Relaxed surfaces of Mg5PdRh2 (I4/mmm)

Miller indices refer to the conventional cell with roughly a = 6.4 Å, c = 6.4 Å. A slab's termination, or an adsorbate's site, needn't be the most stable one. Unless it was free, the lattice is the bulk crystal's, which may come from another functional.

A (100) slab (15 Mg, 3 Pd and 6 Rh atoms), relaxed in RPBE with the first 12 atoms held:
24
Lattice="6.447 0 0 0 6.5522 0 0 0 22.3987" pbc="T T F"
Mg 1.067 5.064 4.674
Pd 3.064 6.495 6.066
Rh 0.028 3.148 6.213
Rh 0.007 0.105 6.438
Mg 4.731 4.807 7.367
Mg 1.755 1.746 7.517
Mg 4.658 1.725 7.486
Mg 1.684 4.791 7.543
Mg 0 0 9.143
Rh 3.223 0 9.143
Pd 0 3.276 9.143
Rh 3.223 3.276 9.143
Mg 1.64 1.653 10.736
Mg 4.806 1.654 10.735
Mg 1.636 4.899 10.738
Mg 4.808 4.895 10.724
Rh 6.443 6.55 12.25
Rh 6.444 3.274 12.406
Pd 3.224 6.548 12.446
Mg 3.222 3.281 12.466
Mg 1.469 1.532 13.905
Mg 4.974 1.537 13.903
Mg 1.468 5.017 13.912
Mg 4.976 5.014 13.908

A (100) slab (15 Mg, 3 Pd and 6 Rh atoms), relaxed in RPBE with the first 12 atoms held:
24
Lattice="6.447 0 0 0 6.5522 0 0 0 22.3987" pbc="T T F"
Mg 1.476 1.539 5.966
Mg 4.969 1.543 5.97
Mg 1.476 5.01 5.963
Mg 4.971 5.007 5.968
Mg 3.221 3.278 7.444
Pd 3.224 6.55 7.433
Rh 6.446 3.272 7.466
Rh 6.445 0.001 7.608
Mg 1.612 1.638 9.143
Mg 4.835 1.638 9.143
Mg 1.612 4.914 9.143
Mg 4.835 4.914 9.143
Rh 3.26 3.298 10.591
Pd 6.406 3.286 10.736
Rh 3.283 6.524 10.76
Mg 6.365 6.535 10.907
Mg 1.774 1.756 12.278
Mg 1.707 4.767 12.328
Mg 4.632 1.756 12.422
Mg 4.738 4.798 12.618
Rh 0.041 0.161 13.514
Rh 0.069 3.089 13.67
Pd 3.017 6.522 13.819
Mg 1.071 5.013 15.204

A (100) slab with CO added as an adsorbate (1 C, 15 Mg, 1 O, 3 Pd and 6 Rh atoms), relaxed in RPBE with the first 12 atoms held:
26
Lattice="6.447 0 0 0 6.5522 0 0 0 22.3987" pbc="T T F"
Mg 1.476 1.539 5.966
Mg 4.969 1.543 5.97
Mg 1.476 5.01 5.963
Mg 4.971 5.007 5.968
Mg 3.221 3.278 7.444
Pd 3.224 6.55 7.433
Rh 6.446 3.272 7.466
Rh 6.445 0.001 7.608
Mg 1.612 1.638 9.143
Mg 4.835 1.638 9.143
Mg 1.612 4.914 9.143
Mg 4.835 4.914 9.143
Rh 3.257 3.282 10.607
Pd 6.416 3.296 10.737
Rh 3.269 6.539 10.748
Mg 6.377 6.539 10.893
Mg 1.777 1.731 12.301
Mg 1.757 4.784 12.317
Mg 4.646 1.734 12.403
Mg 4.711 4.797 12.572
Rh 0.041 0.185 13.677
Rh 0.063 3.064 13.744
Pd 3.081 6.489 13.853
C 6.353 1.656 15.118
Mg 1.17 4.945 15.242
O 6.197 1.526 16.295
